Relaxed structures: P63/mmc Ti2AlN(0001) on P63mc AlN(10-10)

2 cells of Ti2AlN(0001) on 1 of AlN(10-10), with [11-20] along [1-210]; the film is strained by +4.2% and −3.5% in the plane and −0.1% along its normal. The learned potential PET-MAD placed the film on the substrate, for up to three pairs of terminations. DFT then relaxed up to 6 Å on each side of the interface, with the rest of the substrate held and the rest of the film rigid, and the same atoms of each slab alone.

The interface (18 Al, 18 N and 8 Ti atoms), relaxed in r2SCAN+rVV10:
44
Lattice="3.1016 0 0 0 4.9718 0 0 0 44.8" pbc="T T F"
N 3.1 3.088 7.219
Al 3.099 4.838 7.416
N 1.548 0.605 8.049
Al 1.55 2.504 7.986
N 1.55 3.065 9.859
Al 1.55 4.949 9.895
N 3.1 0.586 10.745
Al 3.1 2.49 10.741
N 0 3.066 12.54
Al 0 4.963 12.54
N 1.551 0.58 13.435
Al 1.551 2.478 13.435
N 1.551 3.066 15.226
Al 1.551 4.963 15.226
N 0 0.58 16.121
Al 0 2.478 16.121
N 0 3.066 17.912
Al 0 4.963 17.912
N 1.551 0.58 18.807
Al 1.551 2.478 18.807
N 1.551 3.069 20.596
Al 1.551 4.968 20.605
N 0 0.585 21.505
Al 0 2.476 21.48
Al 0 0.003 23.314
N 0 3.094 23.264
N 1.551 0.608 24.167
Al 1.551 2.503 24.155
Ti 1.551 0.583 26.184
Ti 0 3.132 26.486
N 0 1.43 27.486
N 1.551 3.941 27.557
Ti 1.551 2.231 28.661
Ti 0 4.757 28.663
Al 1.55 0.533 30.905
Al 3.101 3.019 30.905
Ti 1.551 2.22 33.109
Ti 0 4.705 33.109
N 0.002 1.401 34.268
N 1.553 3.886 34.268
Ti 1.554 0.581 35.431
Ti 0.004 3.067 35.431
Al 1.561 2.281 37.661
Al 0.01 4.767 37.661

The strained slab of P63/mmc Ti2AlN(0001) alone (4 Al, 4 N and 8 Ti atoms), relaxed in r2SCAN+rVV10:
16
Lattice="3.1016 0 0 0 4.9718 0 0 0 25.6" pbc="T T F"
Ti 1.548 0.672 7.161
Ti 3.099 3.158 7.161
N 3.098 1.491 8.284
N 1.548 3.977 8.284
Ti 1.547 2.314 9.44
Ti 3.098 4.8 9.44
Al 1.547 0.603 11.679
Al 3.098 3.089 11.679
Ti 1.548 2.29 13.884
Ti 3.098 4.776 13.884
N 3.1 1.471 15.042
N 1.55 3.957 15.042
Ti 1.551 0.651 16.205
Ti 0 3.137 16.205
Al 1.557 2.352 18.435
Al 0.006 4.838 18.435

The interface (18 Al, 18 N and 8 Ti atoms), relaxed in r2SCAN+rVV10:
44
Lattice="3.1016 0 0 0 4.9718 0 0 0 44.8" pbc="T T F"
N 3.1 3.088 7.251
Al 3.099 4.838 7.447
Al 1.55 2.504 8.017
N 1.548 0.605 8.08
N 1.55 3.065 9.89
Al 1.55 4.949 9.926
N 3.1 0.586 10.777
Al 3.1 2.49 10.773
N 0 3.066 12.571
Al 0 4.963 12.571
N 1.551 0.58 13.466
Al 1.551 2.478 13.466
N 1.551 3.066 15.257
Al 1.551 4.963 15.257
N 0 0.58 16.152
Al 0 2.478 16.152
N 0 3.066 17.943
Al 0 4.963 17.943
N 1.551 0.58 18.838
Al 1.551 2.478 18.838
N 1.55 3.066 20.622
Al 1.55 4.963 20.64
N 3.101 0.578 21.55
Al 3.101 2.472 21.504
N 3.101 3.073 23.28
Al 3.1 4.961 23.361
Al 1.55 2.478 24.198
N 1.549 0.583 24.259
Al 1.548 0.41 26.186
Al 3.097 2.988 26.506
Ti 3.097 4.78 28.5
Ti 1.546 2.26 28.643
N 1.546 3.948 29.733
N 3.097 1.446 29.753
Ti 1.546 0.628 30.904
Ti 3.097 3.131 30.907
Al 1.546 2.367 33.125
Al 3.097 4.853 33.125
Ti 1.544 0.676 35.344
Ti 3.094 3.162 35.344
N 3.094 1.496 36.496
N 1.543 3.982 36.496
Ti 1.541 2.32 37.644
Ti 3.092 4.806 37.644

The strained slab of P63/mmc Ti2AlN(0001) alone (4 Al, 4 N and 8 Ti atoms), relaxed in r2SCAN+rVV10:
16
Lattice="3.1016 0 0 0 4.9718 0 0 0 25.6" pbc="T T F"
Al 1.543 0.462 7.15
Al 3.094 2.948 7.15
Ti 1.543 2.162 9.366
Ti 3.094 4.648 9.366
N 3.094 1.348 10.544
N 1.543 3.834 10.544
Ti 1.544 0.533 11.701
Ti 3.095 3.019 11.701
Al 1.545 2.245 13.92
Al 3.096 4.731 13.92
Ti 1.542 0.554 16.139
Ti 3.093 3.04 16.139
N 3.092 1.374 17.291
N 1.541 3.86 17.291
Ti 1.54 2.198 18.438
Ti 3.09 4.684 18.438
